Relaxed crystal structures

Mo3S7Br4 (R-3m), relaxed in r2SCAN+D4:
{"group": "R-3m", "cell": {"a": 12.336, "c": 17.923}, "sites": [["Mo", "18h", 0.0727, -0.0727, 0.3119], ["S", "6c", 0, 0, 0.4097], ["S", "18h", -0.1338, 0.1338, 0.3202], ["S", "18h", -0.0869, 0.0869, 0.2189], ["Br", "18h", 0.1509, -0.1509, 0.4266], ["Br", "6c", 0, 0, 0.0978]]}

Mo3S7Br4 (C2/m), relaxed in r2SCAN+D4:
{"group": "C2/m", "cell": {"a": 21.438, "b": 12.411, "c": 8.404, "beta": 135.63}, "sites": [["Mo", "4i", 0.3883, 0, -0.062], ["Mo", "8j", 0.2789, 0.1085, -0.0646], ["S", "4i", 0.3985, 0, 0.2353], ["S", "4i", 0.1874, 0, -0.0435], ["S", "8j", 0.3895, 0.1995, -0.037], ["S", "4i", 0.1495, 0, -0.3489], ["S", "8j", 0.2803, 0.1295, -0.3457], ["Br", "4i", 0.5638, 0, 0.2809], ["Br", "8j", 0.3368, 0.227, 0.2829], ["Br", "4i", 0.1339, 0, -0.7228]]}

TiMo6S14Cl12 (R-3m), relaxed in r2SCAN+D4:
{"group": "R-3m", "cell": {"a": 12.149, "c": 18.805}, "sites": [["Ti", "3a", 0, 0, 0], ["Mo", "18h", 0.0744, 0.9256, 0.3101], ["S", "6c", 0, 0, 0.403], ["S", "18h", 0.0876, 0.9124, 0.7784], ["S", "18h", 0.1369, 0.8631, 0.6861], ["Cl", "18h", 0.0884, 0.9116, 0.0766], ["Cl", "18h", 0.1499, 0.8501, 0.4142]]}

TiMo6S14Br12 (R-3m), relaxed in r2SCAN+D4:
{"group": "R-3m", "cell": {"a": 12.45, "c": 19.536}, "sites": [["Ti", "3a", 0, 0, 0], ["Mo", "18h", 0.0725, -0.0725, 0.3094], ["S", "6c", 0, 0, 0.399], ["S", "18h", -0.1338, 0.1338, 0.313], ["S", "18h", -0.0854, 0.0854, 0.2241], ["Br", "18h", 0.1489, -0.1489, 0.4168], ["Br", "18h", 0.0925, -0.0925, 0.0788]]}

HfMo6S14Cl12 (P-3m1), relaxed in r2SCAN+D4:
{"group": "P-3m1", "cell": {"a": 11.867, "c": 6.523}, "sites": [["Hf", "1b", 0, 0, 0.5], ["Mo", "6i", 0.4088, -0.4088, -0.0689], ["S", "2d", "1/3", "2/3", 0.1999], ["S", "6i", 0.1923, -0.1923, -0.0576], ["S", "6i", 0.2426, -0.2426, -0.3237], ["Cl", "6i", 0.482, -0.482, 0.2356], ["Cl", "6i", 0.0998, -0.0998, 0.2924]]}

HfMo6S14Cl12 (C2/m), relaxed in r2SCAN+D4:
{"group": "C2/m", "cell": {"a": 20.727, "b": 11.814, "c": 6.439, "beta": 91.55}, "sites": [["Hf", "2a", 0, 0, 0], ["Mo", "4i", 0.4086, 0, 0.4391], ["Mo", "8j", 0.2036, 0.3865, 0.5628], ["S", "4i", 0.1946, 0, 0.4475], ["S", "4i", 0.2418, 0, 0.1785], ["S", "4i", 0.3358, 0, 0.7115], ["S", "8j", 0.0963, 0.2874, 0.5451], ["S", "8j", 0.1225, 0.3622, 0.8174], ["Cl", "4i", 0.0651, 0, 0.6926], ["Cl", "4i", 0.4854, 0, 0.7396], ["Cl", "8j", 0.0718, 0.1501, 0.1458], ["Cl", "8j", 0.2408, 0.2765, 0.2606]]}

HfMo6S14Cl12 (R-3m), relaxed in r2SCAN+D4:
{"group": "R-3m", "cell": {"a": 12.156, "c": 19.114}, "sites": [["Hf", "3a", 0, 0, 0], ["Mo", "18h", 0.0744, 0.9256, 0.3106], ["S", "6c", 0, 0, 0.402], ["S", "18h", 0.0876, 0.9124, 0.7765], ["S", "18h", 0.1368, 0.8632, 0.6858], ["Cl", "18h", 0.0915, 0.9085, 0.08], ["Cl", "18h", 0.15, 0.85, 0.4128]]}

ZnMo6S14Cl10 (R3m), relaxed in r2SCAN+D4:
{"group": "R3m", "cell": {"a": 11.993, "c": 18.978}, "sites": [["Zn", "3a", 0, 0, 0.0386], ["Cl", "3a", 0, 0, -0.0812], ["Cl", "9b", 0.0989, -0.0989, 0.0906], ["Mo", "9b", 0.0749, -0.0749, 0.3111], ["Mo", "9b", -0.075, 0.075, -0.3137], ["S", "3a", 0, 0, 0.4036], ["S", "3a", 0, 0, -0.4062], ["S", "9b", -0.1391, 0.1391, 0.3152], ["S", "9b", 0.1383, -0.1383, -0.3199], ["S", "9b", -0.0884, 0.0884, 0.2234], ["S", "9b", 0.0912, -0.0912, -0.2266], ["Cl", "9b", 0.1507, -0.1507, 0.4134], ["Cl", "9b", -0.1498, 0.1498, -0.4157]]}

HfMo6S14Br6Cl6 (R-3m), relaxed in r2SCAN+D4:
{"group": "R-3m", "cell": {"a": 12.177, "c": 20.006}, "sites": [["Hf", "3a", 0, 0, 0], ["Mo", "18h", 0.0743, -0.0743, 0.3105], ["S", "6c", 0, 0, 0.3977], ["S", "18h", -0.1367, 0.1367, 0.3132], ["S", "18h", -0.0867, 0.0867, 0.2268], ["Cl", "18h", 0.1495, -0.1495, 0.4089], ["Br", "18h", 0.0965, -0.0965, 0.0828]]}

HfMo6S14Br6Cl6 (R-3m), relaxed in r2SCAN+D4:
{"group": "R-3m", "cell": {"a": 12.434, "c": 18.965}, "sites": [["Hf", "3a", 0, 0, 0], ["Mo", "18h", 0.0725, -0.0725, 0.3099], ["S", "6c", 0, 0, 0.4023], ["S", "18h", -0.1337, 0.1337, 0.3144], ["S", "18h", -0.0862, 0.0862, 0.2225], ["Br", "18h", 0.1493, -0.1493, 0.4196], ["Cl", "18h", 0.0905, -0.0905, 0.079]]}

HfMo6S14I4Br2Cl6 (C2/m), relaxed in r2SCAN+D4:
{"group": "C2/m", "cell": {"a": 21.708, "b": 12.905, "c": 9.62, "beta": 138.98}, "sites": [["Hf", "2a", 0, 0, 0], ["Mo", "4i", 0.384, 0, -0.0701], ["Mo", "8j", 0.2751, 0.1049, -0.0733], ["S", "4i", 0.4038, 0, 0.2062], ["S", "4i", 0.1827, 0, -0.0604], ["S", "8j", 0.3836, 0.1933, -0.0549], ["S", "4i", 0.1375, 0, -0.3364], ["S", "8j", 0.2681, 0.1253, -0.3326], ["Br", "4i", 0.5695, 0, 0.2602], ["I", "8j", 0.3516, 0.2224, 0.2803], ["Cl", "4i", 0.169, 0, 0.2359], ["Cl", "8j", 0.0317, 0.1321, 0.2318]]}

HfMo6S14I4Br2Cl6 (C2/m), relaxed in r2SCAN+rVV10:
{"group": "C2/m", "cell": {"a": 21.635, "b": 12.865, "c": 9.583, "beta": 139.05}, "sites": [["Hf", "2a", 0, 0, 0], ["Mo", "4i", 0.3839, 0, -0.0707], ["Mo", "8j", 0.2747, 0.1051, -0.074], ["S", "4i", 0.4042, 0, 0.2075], ["S", "4i", 0.1819, 0, -0.0612], ["S", "8j", 0.3837, 0.194, -0.0553], ["S", "4i", 0.1364, 0, -0.3389], ["S", "8j", 0.2674, 0.1257, -0.3349], ["Br", "4i", 0.5701, 0, 0.2622], ["I", "8j", 0.3522, 0.222, 0.2821], ["Cl", "4i", 0.1697, 0, 0.2371], ["Cl", "8j", 0.032, 0.1324, 0.2329]]}

HfMo6S14I4Br2Cl6 (C2/m), relaxed in r2SCAN+D4:
{"group": "C2/m", "cell": {"a": 21.117, "b": 12.65, "c": 6.897, "beta": 93.42}, "sites": [["Hf", "2c", 0, 0, 0.5], ["Mo", "4i", 0.4072, 0, -0.0681], ["Mo", "8j", 0.2972, 0.1061, -0.0728], ["S", "4i", 0.3377, 0, 0.1843], ["S", "4i", 0.1968, 0, -0.0586], ["S", "8j", 0.4031, 0.1987, -0.0544], ["S", "4i", 0.2393, 0, -0.3128], ["S", "8j", 0.3752, 0.1289, -0.3089], ["Br", "4i", 0.4851, 0, 0.2411], ["I", "8j", 0.2651, 0.22, 0.2541], ["Cl", "4i", 0.0949, 0, 0.3058], ["Cl", "8j", -0.051, 0.1401, 0.2939]]}

HfMo6S14I4Br2Cl6 (C2), relaxed in r2SCAN+D4:
{"group": "C2", "cell": {"a": 22.188, "b": 12.626, "c": 9.673, "beta": 139.23}, "sites": [["Hf", "2a", 0, 0.0135, 0], ["Mo", "4c", 0.3786, -0.0028, -0.0727], ["Mo", "4c", 0.277, 0.107, -0.0629], ["Mo", "4c", 0.2698, -0.1071, -0.0793], ["S", "4c", 0.4006, -0.0065, 0.2065], ["S", "4c", 0.1844, 0.0024, -0.0543], ["S", "4c", 0.3843, 0.1947, -0.0435], ["S", "4c", 0.3722, -0.2002, -0.0702], ["S", "4c", 0.1381, 0.0061, -0.3317], ["S", "4c", 0.2677, 0.131, -0.3248], ["S", "4c", 0.2599, -0.1255, -0.3424], ["I", "4c", 0.5748, -0.0077, 0.2802], ["I", "4c", 0.3595, 0.2224, 0.2986], ["Br", "4c", 0.3362, -0.2252, 0.2411], ["Cl", "4c", 0.1656, 0.0123, 0.2326], ["Cl", "4c", 0.0355, 0.1482, 0.2375], ["Cl", "4c", 0.0306, -0.1219, 0.2295]]}
